Relaxed structures from a DFT study of these cases:
- tetrakis(dimethylamido)molybdenum adsorbed on a full inhibitor layer of aniline (bound by aniline + OH* → C6H6N* + H2O; 4.5 per nm²) on amorphous Al2O3 with 7.2 OH per nm²
- the reaction [C6H5N]H* + Mo(NMe2)4 → [C6H5N]Mo(NMe2)3* + HNMe2 (Mo(NMe2)4 = tetrakis(dimethylamido)molybdenum) at a full inhibitor layer of aniline (bound by aniline + OH* → C6H6N* + H2O; 4.5 per nm²) on amorphous Al2O3 with 7.2 OH per nm²
- the reaction O-H* + Mo(NMe2)4 → O-Mo(NMe2)3* + HNMe2 (Mo(NMe2)4 = tetrakis(dimethylamido)molybdenum) at a full inhibitor layer of aniline (bound by aniline + OH* → C6H6N* + H2O; 4.5 per nm²) on amorphous Al2O3 with 7.2 OH per nm²
- tetrakis(dimethylamido)molybdenum adsorbed on a full inhibitor layer of aniline (bound by aniline + OH* → C6H6N* + H2O; 4.5 per nm²), less one molecule per cell, on amorphous Al2O3 with 7.2 OH per nm²
- the reaction [C6H5N]H* + Mo(NMe2)4 → [C6H5N]Mo(NMe2)3* + HNMe2 (Mo(NMe2)4 = tetrakis(dimethylamido)molybdenum) at a full inhibitor layer of aniline (bound by aniline + OH* → C6H6N* + H2O; 4.5 per nm²), less one molecule per cell, on amorphous Al2O3 with 7.2 OH per nm²
- the reaction O-H* + Mo(NMe2)4 → O-Mo(NMe2)3* + HNMe2 (Mo(NMe2)4 = tetrakis(dimethylamido)molybdenum) at a full inhibitor layer of aniline (bound by aniline + OH* → C6H6N* + H2O; 4.5 per nm²), less one molecule per cell, on amorphous Al2O3 with 7.2 OH per nm²

They can include metastable forms and reference structures, such as a clean host or a free molecule. Learned potentials proposed many of the starting structures, and made any amorphous part.

A slab (Al36C32H58MoN8O57), relaxed in r2SCAN+rVV10 with the first 52 atoms held:
192
Lattice="10.3634 0 0 -0.0736 10.699 0 0 0 32.5" pbc="T T F"
H 0.559 4.656 6
H 9.607 0.713 6.199
H 5.632 10.403 6.731
O 0.467 5.129 6.829
O 9.748 10.666 6.761
H 9.216 6.821 7.071
O 5.081 10.394 7.52
H 5.85 3.325 7.611
H 1.074 0.032 7.696
O 8.667 6.339 7.703
O 9.895 2.857 7.856
O 7.309 9.059 7.923
O 7.394 1.112 8.008
O 5.21 2.731 8.013
O 2.407 3.369 8.13
Al 9.449 4.684 8.081
Al 1.776 5.05 8.104
O 2.843 6.349 8.106
Al 8.641 10.293 8.097
O 1.708 0.529 8.281
Al 1.059 2.227 8.485
Al 5.694 1.061 8.626
O 7.882 4.029 8.639
O 9.609 8.793 8.656
Al 8.473 2.212 8.85
Al 5.698 9.097 8.78
Al 8.071 7.672 8.858
O 3.776 9.044 9.201
Al 3.864 3.176 9.336
O 0.419 4.942 9.326
O 9.387 0.712 9.424
Al 3.141 7.388 9.432
O 4.031 1.361 9.509
O 6.329 7.542 9.528
Al 2.936 10.63 9.5
O 5.972 10.427 9.972
Al 6.879 4.149 10.114
O 0.801 2.328 10.245
O 5.134 4.168 10.174
Al 10.305 8.272 10.16
O 1.593 7.613 10.329
O 9.011 7.104 10.36
O 7.605 2.534 10.503
O 2.728 4.054 10.619
Al 0.226 0.58 10.739
O 4.096 6.629 10.674
Al 0.954 4.024 10.781
O 1.936 10.629 10.955
O 7.274 5.504 11.122
Al 5.875 6.843 11.183
O 9.971 9.604 11.252
Al 4.009 4.947 11.604
Al 5.858 10.104 11.64
Al 8.896 5.922 11.705
O 10.071 4.541 11.959
Al 7.994 1.8 12.09
Al 2.005 7.294 12.082
O 9.718 1.313 12.215
O 6.359 8.456 12.223
O 4.371 10.554 12.52
O 6.862 0.526 12.599
O 2.493 5.665 12.554
O 5.244 5.948 12.61
O 0.295 7.432 12.656
Al 2.53 10.401 12.685
O 4.467 3.577 12.777
Al 10.102 9.131 12.899
O 2.73 8.557 13.091
O 7.576 3.105 13.154
O 2.305 1.421 13.338
O 8.635 5.918 13.505
O 0.863 10.249 13.545
Al 0.337 1.224 13.747
Al 5.988 3.38 13.738
Al 3.513 2.535 13.805
Al 9.729 4.348 13.838
Al 7.105 8.539 13.911
O 8.843 8.581 13.945
Al 5.419 0.226 14.026
Al 2.282 5.409 14.281
Al 5.161 6.176 14.309
O 0.248 2.889 14.405
Al 9.969 7.04 14.431
O 5.087 1.912 14.484
O 0.586 5.517 14.524
H 1.654 3.364 14.847
O 2.614 3.734 14.789
O 3.52 6.579 14.847
O 6.522 7.148 14.784
O 6.027 4.723 14.901
O 6.683 10.022 14.865
O 9.367 0.895 14.993
Al 2.861 8.33 14.987
O 4.05 9.855 14.958
Al 7.649 5.616 15.096
O 0.999 8.028 15.179
O 8.639 4.136 15.325
Al 9.263 2.55 15.825
Al 8.08 0.058 15.857
H 6.752 2.125 15.881
O 8.895 6.699 15.871
H 4.301 9.823 15.895
H 1.839 1.556 16.076
H 0.837 8.265 16.102
N 7.455 1.754 16.517
H 2.707 5.796 16.83
H 9.189 6.611 16.787
N 2.989 8.507 16.881
H 3.972 0.857 17.058
H 5.486 3.448 17.072
C 1.947 1.536 17.155
H 6.264 8.697 17.196
H 2.958 9.457 17.241
N 8.724 9.735 17.166
N 10.132 2.58 17.437
H 9.667 10.013 17.421
C 3.144 1.112 17.714
C 6.999 2.115 17.823
C 2.569 6.257 17.797
C 7.001 8.133 17.759
C 2.715 7.65 17.942
C 8.316 8.619 17.862
C 0.899 2.017 17.966
C 5.959 3.041 17.961
H 9.548 2.947 18.18
H 5.623 6.563 18.215
C 6.646 6.917 18.321
C 9.229 7.881 18.638
H 2.179 4.371 18.719
H 10.247 8.245 18.759
H 8.381 0.856 18.887
C 2.287 5.438 18.883
C 7.594 1.595 18.977
C 7.575 6.166 19.043
C 3.324 1.064 19.09
C 5.523 3.436 19.217
C 8.86 6.673 19.217
C 2.566 8.166 19.247
H 4.707 4.147 19.298
C 1.085 1.929 19.364
H 2.671 9.236 19.398
H 4.267 0.744 19.511
H 7.294 5.218 19.482
H 9.597 6.122 19.792
C 2.269 1.459 19.908
H 6.065 10.183 19.933
H 0.284 2.269 20.014
C 7.161 2.011 20.232
C 2.153 5.965 20.161
C 2.299 7.341 20.328
H 5.186 8.686 20.302
C 6.128 2.932 20.362
H 6.956 8.742 20.432
C 6.04 9.311 20.601
H 2.378 1.418 20.987
H 1.942 5.321 21.007
H 10.078 9.221 21.004
H 7.621 1.586 21.117
H 5.792 3.246 21.342
H 2.201 7.783 21.314
H 8.822 10.369 21.495
H 4.79 0.701 21.788
C 9.542 9.638 21.869
H 5.51 5.826 21.991
H 7.26 6.123 22.017
N 5.962 9.711 21.996
H 3.845 9.867 21.961
H 10.224 7.042 22.189
C 4.734 10.424 22.296
H 10.283 10.164 22.49
C 6.386 5.949 22.648
N 8.853 8.591 22.603
C 9.771 7.558 23.049
H 6.533 4.998 23.183
Mo 7.046 8.778 23.295
H 4.652 10.599 23.37
H 9.239 6.816 23.648
N 6.215 7.046 23.586
H 0.23 7.968 23.655
H 4.123 6.749 23.802
H 7.018 0.95 24.054
C 5.033 6.86 24.411
C 7.224 0.517 25.035
H 5.124 5.954 25.027
N 7.073 9.766 24.964
H 4.901 7.713 25.078
H 8.214 0.864 25.368
H 6.485 0.916 25.744
H 7.358 8.068 26.157
C 7.385 9.155 26.245
H 8.38 9.449 26.612
H 6.655 9.454 27.011

A slab (Al36C32H58MoN8O57), relaxed in r2SCAN+rVV10 with the first 52 atoms held:
192
Lattice="10.3634 0 0 -0.0736 10.699 0 0 0 32.5" pbc="T T F"
H 0.559 4.656 6
H 9.607 0.713 6.199
H 5.632 10.403 6.731
O 0.467 5.129 6.829
O 9.748 10.666 6.761
H 9.216 6.821 7.071
O 5.081 10.394 7.52
H 5.85 3.325 7.611
H 1.074 0.032 7.696
O 8.667 6.339 7.703
O 9.895 2.857 7.856
O 7.309 9.059 7.923
O 7.394 1.112 8.008
O 5.21 2.731 8.013
O 2.407 3.369 8.13
Al 9.449 4.684 8.081
Al 1.776 5.05 8.104
O 2.843 6.349 8.106
Al 8.641 10.293 8.097
O 1.708 0.529 8.281
Al 1.059 2.227 8.485
Al 5.694 1.061 8.626
O 7.882 4.029 8.639
O 9.609 8.793 8.656
Al 8.473 2.212 8.85
Al 5.698 9.097 8.78
Al 8.071 7.672 8.858
O 3.776 9.044 9.201
Al 3.864 3.176 9.336
O 0.419 4.942 9.326
O 9.387 0.712 9.424
Al 3.141 7.388 9.432
O 4.031 1.361 9.509
O 6.329 7.542 9.528
Al 2.936 10.63 9.5
O 5.972 10.427 9.972
Al 6.879 4.149 10.114
O 0.801 2.328 10.245
O 5.134 4.168 10.174
Al 10.305 8.272 10.16
O 1.593 7.613 10.329
O 9.011 7.104 10.36
O 7.605 2.534 10.503
O 2.728 4.054 10.619
Al 0.226 0.58 10.739
O 4.096 6.629 10.674
Al 0.954 4.024 10.781
O 1.936 10.629 10.955
O 7.274 5.504 11.122
Al 5.875 6.843 11.183
O 9.971 9.604 11.252
Al 4.009 4.947 11.604
Al 5.859 10.102 11.639
Al 8.898 5.924 11.707
O 10.072 4.541 11.961
Al 7.994 1.8 12.09
Al 2 7.289 12.082
O 9.718 1.317 12.211
O 6.358 8.454 12.222
O 4.371 10.551 12.514
O 6.861 0.525 12.598
O 2.496 5.664 12.56
O 5.242 5.952 12.614
O 0.286 7.423 12.647
Al 2.53 10.402 12.683
O 4.468 3.577 12.773
Al 10.105 9.127 12.9
O 2.725 8.556 13.085
O 7.575 3.105 13.155
O 2.305 1.422 13.331
O 8.633 5.913 13.509
O 0.863 10.252 13.539
Al 0.336 1.224 13.743
Al 5.986 3.381 13.734
Al 3.512 2.534 13.801
Al 9.732 4.346 13.841
Al 7.1 8.535 13.911
O 8.838 8.578 13.939
Al 5.42 0.226 14.019
Al 2.289 5.408 14.29
Al 5.154 6.179 14.315
O 0.249 2.886 14.408
Al 9.959 7.038 14.429
O 5.087 1.91 14.478
O 0.589 5.52 14.525
H 1.657 3.361 14.846
O 2.616 3.731 14.786
O 6.52 7.147 14.79
O 6.025 4.723 14.898
O 3.515 6.586 14.86
O 4.041 9.859 14.946
O 6.678 10.017 14.863
O 9.36 0.89 14.977
Al 2.845 8.339 14.981
Al 7.647 5.61 15.097
O 0.977 8.045 15.154
O 8.642 4.132 15.329
Al 8.082 0.05 15.849
H 6.759 2.116 15.85
Al 9.261 2.539 15.824
O 8.889 6.696 15.874
H 4.278 9.862 15.885
H 1.843 1.548 16.042
H 0.802 8.358 16.053
N 7.449 1.746 16.5
H 1.797 6.047 16.711
H 9.174 6.644 16.795
N 2.932 8.515 16.869
H 3.996 0.875 16.993
H 5.52 3.499 17.015
C 1.961 1.514 17.119
H 6.287 8.71 17.245
N 8.748 9.729 17.151
H 3.081 9.429 17.285
N 10.13 2.521 17.439
H 9.691 10.018 17.394
C 3.168 1.097 17.66
C 2.166 6.329 17.689
C 6.97 2.115 17.795
C 7.026 8.155 17.814
C 0.914 1.967 17.946
C 5.959 3.074 17.912
C 2.727 7.603 17.895
C 8.348 8.629 17.878
H 9.537 2.845 18.196
H 5.639 6.617 18.343
C 6.667 6.961 18.42
H 1.57 4.457 18.524
C 9.271 7.894 18.644
C 2.002 5.429 18.734
H 10.3 8.241 18.721
H 8.273 0.795 18.881
C 3.362 1.027 19.034
C 7.512 1.562 18.959
C 7.6 6.221 19.147
C 5.5 3.475 19.159
H 4.7 4.205 19.223
C 3.075 7.933 19.221
C 1.117 1.864 19.34
C 8.898 6.71 19.269
H 4.317 0.723 19.443
H 3.498 8.913 19.418
H 7.315 5.291 19.621
H 9.641 6.162 19.838
C 2.311 1.4 19.866
H 0.318 2.181 20.004
C 2.37 5.766 20.032
H 6.045 10.005 20.07
C 7.058 1.982 20.206
C 6.057 2.94 20.315
C 2.898 7.036 20.262
H 7.264 8.815 20.546
H 0.113 9.659 20.613
H 2.241 5.06 20.843
H 5.541 8.455 20.766
C 6.301 9.248 20.825
H 2.431 1.344 20.943
H 9.076 10.67 21.014
H 7.471 1.525 21.099
H 5.704 3.255 21.29
H 3.185 7.331 21.266
C 9.933 10.142 21.438
H 0.327 0.184 21.879
H 4.941 0.582 21.913
H 0.68 7.783 22.08
N 6.384 9.833 22.151
H 8.182 6.502 22.407
N 9.488 9.164 22.411
H 4.289 9.703 22.475
C 5.119 10.423 22.555
H 6.58 5.89 22.869
C 0.236 8.365 22.9
C 7.527 6.296 23.256
H 1.037 8.987 23.33
Mo 7.792 9.261 23.353
H 5.248 0.074 23.587
H 7.447 1.462 23.602
H 10.255 7.667 23.667
H 7.994 5.509 23.867
N 7.319 7.508 24.033
C 7.891 1.274 24.582
H 8.863 1.788 24.627
H 5.403 6.933 24.76
N 7.94 10.54 24.803
C 6.379 7.294 25.12
H 7.244 1.735 25.341
H 6.221 8.226 25.666
H 6.762 6.545 25.826
C 8.546 10.255 26.093
H 9.605 0.033 26.2
H 8.668 9.177 26.219
H 7.915 10.626 26.914

A slab (Al36C32H58MoN8O57), relaxed in r2SCAN+rVV10 with the first 52 atoms held:
192
Lattice="10.3634 0 0 -0.0736 10.699 0 0 0 32.5" pbc="T T F"
H 0.559 4.656 6
H 9.607 0.713 6.199
H 5.632 10.403 6.731
O 0.467 5.129 6.829
O 9.748 10.666 6.761
H 9.216 6.821 7.071
O 5.081 10.394 7.52
H 5.85 3.325 7.611
H 1.074 0.032 7.696
O 8.667 6.339 7.703
O 9.895 2.857 7.856
O 7.309 9.059 7.923
O 7.394 1.112 8.008
O 5.21 2.731 8.013
O 2.407 3.369 8.13
Al 9.449 4.684 8.081
Al 1.776 5.05 8.104
O 2.843 6.349 8.106
Al 8.641 10.293 8.097
O 1.708 0.529 8.281
Al 1.059 2.227 8.485
Al 5.694 1.061 8.626
O 7.882 4.029 8.639
O 9.609 8.793 8.656
Al 8.473 2.212 8.85
Al 5.698 9.097 8.78
Al 8.071 7.672 8.858
O 3.776 9.044 9.201
Al 3.864 3.176 9.336
O 0.419 4.942 9.326
O 9.387 0.712 9.424
Al 3.141 7.388 9.432
O 4.031 1.361 9.509
O 6.329 7.542 9.528
Al 2.936 10.63 9.5
O 5.972 10.427 9.972
Al 6.879 4.149 10.114
O 0.801 2.328 10.245
O 5.134 4.168 10.174
Al 10.305 8.272 10.16
O 1.593 7.613 10.329
O 9.011 7.104 10.36
O 7.605 2.534 10.503
O 2.728 4.054 10.619
Al 0.226 0.58 10.739
O 4.096 6.629 10.674
Al 0.954 4.024 10.781
O 1.936 10.629 10.955
O 7.274 5.504 11.122
Al 5.875 6.843 11.183
O 9.971 9.604 11.252
Al 4.009 4.947 11.604
Al 5.859 10.104 11.64
Al 8.896 5.922 11.706
O 10.072 4.541 11.96
Al 7.995 1.801 12.09
Al 2.004 7.293 12.083
O 9.72 1.315 12.213
O 6.36 8.455 12.221
O 4.372 10.555 12.516
O 6.862 0.527 12.596
O 2.493 5.665 12.557
O 5.245 5.948 12.61
O 0.295 7.431 12.657
Al 2.531 10.403 12.684
O 4.466 3.578 12.778
Al 10.104 9.131 12.9
O 2.73 8.558 13.088
O 7.575 3.107 13.153
O 2.306 1.423 13.337
O 8.635 5.916 13.507
O 0.865 10.25 13.543
Al 0.34 1.226 13.745
Al 5.987 3.379 13.738
Al 3.512 2.536 13.809
Al 9.73 4.346 13.842
Al 7.105 8.537 13.909
O 8.843 8.58 13.945
Al 5.419 0.227 14.023
Al 2.281 5.411 14.285
Al 5.161 6.176 14.308
O 0.251 2.888 14.409
Al 9.968 7.04 14.434
O 5.088 1.912 14.482
O 0.586 5.517 14.527
O 2.618 3.737 14.794
O 3.521 6.583 14.846
O 6.522 7.147 14.785
H 1.66 3.365 14.858
O 6.026 4.723 14.902
O 4.051 9.859 14.95
O 6.682 10.019 14.857
O 9.367 0.894 14.983
Al 2.863 8.335 14.982
Al 7.65 5.612 15.096
O 1.001 8.027 15.18
O 8.639 4.131 15.327
Al 8.08 0.055 15.842
Al 9.266 2.544 15.829
H 6.757 2.135 15.885
O 8.891 6.696 15.873
H 4.299 9.818 15.888
H 1.821 1.494 16.066
H 0.842 8.256 16.106
N 7.455 1.744 16.512
H 9.171 6.635 16.796
H 2.9 5.818 16.872
N 2.996 8.532 16.874
H 3.98 0.84 17.021
C 1.961 1.535 17.142
H 5.602 3.551 17.126
N 8.732 9.722 17.139
H 6.249 8.737 17.217
H 2.924 9.487 17.217
N 10.133 2.556 17.443
H 9.681 9.989 17.383
C 3.172 1.131 17.687
C 7.004 2.078 17.827
C 2.663 6.284 17.817
C 6.983 8.166 17.778
C 2.711 7.686 17.941
C 8.308 8.627 17.858
C 0.933 2.05 17.958
C 6.034 3.07 17.998
H 9.55 2.915 18.191
H 5.588 6.618 18.254
C 6.617 6.956 18.347
C 9.217 7.883 18.634
H 10.24 8.235 18.745
H 8.269 0.667 18.839
H 2.33 4.395 18.756
C 2.361 5.47 18.901
C 7.537 1.455 18.96
C 3.391 1.143 19.058
C 7.543 6.195 19.062
C 8.836 6.685 19.223
C 2.456 8.217 19.222
C 5.614 3.437 19.269
C 1.172 2.05 19.35
H 4.853 4.202 19.377
H 2.493 9.295 19.359
H 4.342 0.829 19.468
H 7.254 5.254 19.508
H 9.57 6.127 19.796
C 2.367 1.598 19.883
H 0.395 2.434 20.006
C 7.116 1.833 20.23
C 2.11 6.012 20.155
H 5.906 9.84 20.175
C 2.166 7.397 20.301
C 6.162 2.832 20.394
H 9.817 0.139 20.605
H 6.754 8.36 20.661
H 4.994 8.474 20.841
C 5.937 9.034 20.924
H 2.509 1.619 20.959
H 1.883 5.372 20.999
H 7.522 1.313 21.092
H 9.786 9.127 21.079
H 1.977 7.849 21.269
H 5.835 3.122 21.386
C 9.979 10.144 21.426
H 0.696 10.243 21.619
H 5.101 0.628 21.917
H 7.72 5.608 21.993
H 10.076 6.367 22.237
N 6.132 9.548 22.269
H 9.316 1.835 22.358
N 9.208 10.421 22.626
C 5.101 10.5 22.639
H 6.429 6.624 22.655
H 4.115 10.01 22.671
C 7.446 6.27 22.828
N 8.362 7.396 22.91
C 9.527 1.066 23.118
C 9.731 6.954 23.101
H 0.03 7.815 23.209
Mo 7.791 9.225 23.217
H 0.218 1.187 23.409
H 5.38 0.218 23.627
H 7.457 5.661 23.745
H 8.906 1.268 23.992
H 9.839 6.319 23.993
H 5.523 8.797 25.074
N 7.504 9.484 25.117
H 9.484 10.038 25.528
C 6.303 9.033 25.801
C 8.574 9.76 26.061
H 6.488 8.14 26.414
H 5.919 9.814 26.473
H 8.795 8.89 26.696
H 8.303 10.589 26.73

A slab (Al36C24H34N4O57), relaxed in r2SCAN+rVV10 with the first 52 atoms held:
155
Lattice="10.3634 0 0 -0.0736 10.699 0 0 0 30" pbc="T T F"
H 0.559 4.656 6
H 9.607 0.713 6.199
H 5.632 10.403 6.731
O 0.467 5.129 6.829
O 9.748 10.666 6.761
H 9.216 6.821 7.071
O 5.081 10.394 7.52
H 5.85 3.325 7.611
H 1.074 0.032 7.696
O 8.667 6.339 7.703
O 9.895 2.857 7.856
O 7.309 9.059 7.923
O 7.394 1.112 8.008
O 5.21 2.731 8.013
O 2.407 3.369 8.13
Al 9.449 4.684 8.081
Al 1.776 5.05 8.104
O 2.843 6.349 8.106
Al 8.641 10.293 8.097
O 1.708 0.529 8.281
Al 1.059 2.227 8.485
Al 5.694 1.061 8.626
O 7.882 4.029 8.639
O 9.609 8.793 8.656
Al 8.473 2.212 8.85
Al 5.698 9.097 8.78
Al 8.071 7.672 8.858
O 3.776 9.044 9.201
Al 3.864 3.176 9.336
O 0.419 4.942 9.326
O 9.387 0.712 9.424
Al 3.141 7.388 9.432
O 4.031 1.361 9.509
O 6.329 7.542 9.528
Al 2.936 10.63 9.5
O 5.972 10.427 9.972
Al 6.879 4.149 10.114
O 0.801 2.328 10.245
O 5.134 4.168 10.174
Al 10.305 8.272 10.16
O 1.593 7.613 10.329
O 9.011 7.104 10.36
O 7.605 2.534 10.503
O 2.728 4.054 10.619
Al 0.226 0.58 10.739
O 4.096 6.629 10.674
Al 0.954 4.024 10.781
O 1.936 10.629 10.955
O 7.274 5.504 11.122
Al 5.875 6.843 11.183
O 9.971 9.604 11.252
Al 4.009 4.947 11.604
Al 5.861 10.108 11.638
Al 8.898 5.921 11.707
O 10.066 4.534 11.956
Al 8 1.804 12.089
Al 2 7.288 12.081
O 9.722 1.308 12.217
O 6.358 8.456 12.215
O 4.373 10.557 12.505
O 6.859 0.54 12.586
O 2.491 5.664 12.563
O 5.245 5.958 12.616
O 0.286 7.421 12.65
Al 2.535 10.404 12.682
O 4.477 3.583 12.78
Al 10.103 9.124 12.898
O 2.731 8.556 13.076
O 7.595 3.11 13.163
O 2.309 1.422 13.338
O 8.626 5.902 13.509
O 0.873 10.236 13.541
Al 5.999 3.385 13.744
Al 0.341 1.208 13.751
Al 3.515 2.543 13.806
Al 9.709 4.321 13.838
Al 7.095 8.539 13.9
O 8.836 8.574 13.937
Al 5.412 0.236 14.015
Al 2.266 5.423 14.296
Al 5.162 6.184 14.316
O 0.231 2.867 14.408
Al 9.955 7.019 14.428
O 5.094 1.92 14.482
O 0.563 5.497 14.523
O 2.616 3.745 14.788
O 6.521 7.162 14.81
O 6.672 10.025 14.831
H 1.67 3.369 14.874
O 6.036 4.733 14.904
O 3.518 6.591 14.851
O 4.031 9.886 14.931
O 9.385 0.845 14.999
Al 2.853 8.35 14.964
Al 7.664 5.619 15.115
O 0.998 7.993 15.164
O 8.647 4.134 15.349
Al 8.082 0.011 15.84
Al 9.281 2.523 15.833
H 6.769 2.081 15.907
O 8.895 6.717 15.925
H 4.233 9.884 15.881
H 1.896 1.504 16.031
H 0.893 8.057 16.124
H 8.63 7.544 16.366
N 7.486 1.704 16.524
N 2.944 8.592 16.846
H 4.091 0.943 16.973
H 3.034 5.893 16.956
N 8.603 9.468 17.041
C 2.041 1.548 17.106
H 5.812 3.672 17.136
H 5.971 8.967 17.165
H 2.816 9.555 17.151
H 9.58 9.593 17.29
N 10.179 2.5 17.431
C 3.274 1.195 17.643
C 7.095 2.099 17.843
C 2.608 6.366 17.829
C 0.996 2.015 17.93
C 2.535 7.771 17.893
C 6.229 3.183 18.011
C 6.536 8.61 18.021
C 7.921 8.817 18.081
H 9.61 2.857 18.19
H 2.278 4.494 18.804
H 8.278 0.617 18.86
C 2.207 5.573 18.895
C 3.501 1.205 19.013
C 7.609 1.46 18.973
H 4.808 7.782 18.969
C 5.88 7.926 19.036
C 2.052 8.333 19.092
C 8.622 8.313 19.183
H 9.698 8.447 19.232
H 2.007 9.416 19.182
C 1.236 1.993 19.323
C 5.893 3.63 19.281
H 4.468 0.932 19.414
H 5.217 4.471 19.386
C 2.454 1.593 19.846
H 0.444 2.327 19.986
C 1.735 6.144 20.071
C 6.585 7.428 20.126
C 7.268 1.914 20.242
C 1.673 7.532 20.159
C 7.96 7.625 20.188
C 6.417 3.002 20.405
H 2.597 1.602 20.921
H 1.43 5.522 20.902
H 6.068 6.891 20.912
H 8.532 7.233 21.022
H 7.672 1.404 21.108
H 1.318 8.003 21.069
H 6.157 3.349 21.397

A slab (Al36C32H58MoN8O57), relaxed in r2SCAN+rVV10 with the first 52 atoms held:
192
Lattice="10.3634 0 0 -0.0736 10.699 0 0 0 32.5" pbc="T T F"
H 0.559 4.656 6
H 9.607 0.713 6.199
H 5.632 10.403 6.731
O 0.467 5.129 6.829
O 9.748 10.666 6.761
H 9.216 6.821 7.071
O 5.081 10.394 7.52
H 5.85 3.325 7.611
H 1.074 0.032 7.696
O 8.667 6.339 7.703
O 9.895 2.857 7.856
O 7.309 9.059 7.923
O 7.394 1.112 8.008
O 5.21 2.731 8.013
O 2.407 3.369 8.13
Al 9.449 4.684 8.081
Al 1.776 5.05 8.104
O 2.843 6.349 8.106
Al 8.641 10.293 8.097
O 1.708 0.529 8.281
Al 1.059 2.227 8.485
Al 5.694 1.061 8.626
O 7.882 4.029 8.639
O 9.609 8.793 8.656
Al 8.473 2.212 8.85
Al 5.698 9.097 8.78
Al 8.071 7.672 8.858
O 3.776 9.044 9.201
Al 3.864 3.176 9.336
O 0.419 4.942 9.326
O 9.387 0.712 9.424
Al 3.141 7.388 9.432
O 4.031 1.361 9.509
O 6.329 7.542 9.528
Al 2.936 10.63 9.5
O 5.972 10.427 9.972
Al 6.879 4.149 10.114
O 0.801 2.328 10.245
O 5.134 4.168 10.174
Al 10.305 8.272 10.16
O 1.593 7.613 10.329
O 9.011 7.104 10.36
O 7.605 2.534 10.503
O 2.728 4.054 10.619
Al 0.226 0.58 10.739
O 4.096 6.629 10.674
Al 0.954 4.024 10.781
O 1.936 10.629 10.955
O 7.274 5.504 11.122
Al 5.875 6.843 11.183
O 9.971 9.604 11.252
Al 4.009 4.947 11.604
Al 5.874 10.098 11.631
Al 8.895 5.92 11.703
O 10.07 4.549 11.956
Al 8.015 1.806 12.091
Al 1.994 7.292 12.08
O 9.737 1.309 12.224
O 6.378 8.45 12.214
O 4.389 10.551 12.497
O 6.885 0.521 12.58
O 2.491 5.676 12.566
O 5.242 5.967 12.616
O 0.29 7.446 12.664
Al 2.547 10.415 12.676
O 4.474 3.591 12.803
Al 10.109 9.15 12.901
O 7.595 3.121 13.143
O 2.732 8.559 13.068
O 2.341 1.416 13.34
O 8.626 5.932 13.5
O 0.883 10.25 13.559
Al 6.007 3.382 13.745
Al 0.375 1.246 13.769
Al 9.712 4.33 13.844
Al 3.529 2.54 13.861
Al 7.105 8.533 13.901
Al 5.47 0.227 13.987
O 8.851 8.601 13.96
Al 2.26 5.407 14.295
Al 5.153 6.17 14.316
O 0.276 2.914 14.387
Al 9.957 7.041 14.427
O 5.14 1.897 14.456
O 0.558 5.526 14.542
H 1.612 3.355 14.801
O 2.588 3.746 14.763
O 6.503 7.167 14.813
O 6.725 10.027 14.835
O 6.037 4.734 14.911
O 3.511 6.574 14.882
Al 2.878 8.323 14.932
O 4.175 9.727 14.884
O 9.416 0.924 15.004
Al 7.657 5.634 15.089
O 1.021 8.012 15.187
O 8.626 4.15 15.325
Al 8.15 0.015 15.799
H 4.389 9.709 15.83
O 8.867 6.748 15.923
H 6.812 2.058 15.984
Al 9.282 2.59 15.964
H 1.027 7.914 16.154
H 3.529 0.546 16.321
H 8.626 7.617 16.322
H 1.104 0.747 16.595
N 7.553 1.661 16.566
H 9.837 9.518 16.59
C 3.132 1.41 16.83
N 2.879 8.633 16.851
N 8.866 9.436 16.897
C 1.766 1.52 16.986
H 5.057 2.336 17.099
H 4.435 6.446 17.117
H 2.396 9.5 17.08
C 4.003 2.396 17.283
H 0.717 5.908 17.309
C 1.153 2.694 17.545
N 10.203 2.931 17.474
C 7.08 1.726 17.921
H 6.189 10.449 17.866
C 3.469 3.468 17.973
C 4.288 7.014 18.027
C 3.492 8.175 17.998
C 2.1 3.607 18.131
H 7.669 3.759 18.208
H 10.207 7.156 18.218
H 9.93 4.386 18.329
C 0.464 6.265 18.31
C 8.878 9.326 18.3
H 4.122 4.243 18.352
H 6.904 8.476 18.449
C 6.418 0.637 18.47
H 1.772 4.559 18.517
H 0.521 10.068 18.513
C 7.178 2.903 18.654
H 8.187 6.118 18.732
H 1.384 6.548 18.827
N 10.082 5.202 19.027
C 7.777 8.819 18.995
C 10.019 9.673 19.037
H 5.459 5.664 19.2
C 4.845 6.56 19.216
C 3.316 8.861 19.221
H 2.741 9.783 19.222
C 8.813 5.723 19.541
C 5.928 0.679 19.766
H 3.227 1.647 19.877
C 6.632 2.966 19.926
H 8.279 4.932 20.058
H 8.999 6.538 20.24
H 5.366 10.506 20.18
H 1.551 1.239 20.276
H 9.724 1.411 20.434
C 4.624 7.221 20.419
C 3.86 8.385 20.401
C 7.787 8.751 20.381
C 10.044 9.546 20.416
C 6.038 1.846 20.498
H 6.674 3.891 20.489
C 2.473 1.664 20.673
H 4.187 3.717 20.727
Mo 0.646 4.003 20.688
H 0.927 7.059 20.764
H 6.906 8.38 20.89
H 0.583 9.809 20.958
C 8.914 9.118 21.104
N 2.243 3.014 21.156
H 5.044 6.843 21.344
H 3.687 8.936 21.32
C 9.387 1.733 21.421
H 2.825 1.02 21.495
H 8.346 1.41 21.515
H 5.645 1.891 21.505
N 9.502 3.173 21.546
C 3.483 3.65 21.564
C 1.056 6.79 21.808
H 3.295 4.656 21.934
N 0.933 5.357 22.002
H 2.045 7.142 22.132
H 9.981 1.214 22.186
H 8.917 9.055 22.186
H 3.966 3.064 22.359
H 7.609 3.424 22.435
H 0.303 7.328 22.398
C 8.653 3.721 22.587
H 8.708 4.809 22.596
C 1.104 5.039 23.418
H 8.954 3.348 23.576
H 1.072 3.961 23.567
H 2.066 5.417 23.787
H 0.319 5.511 24.023
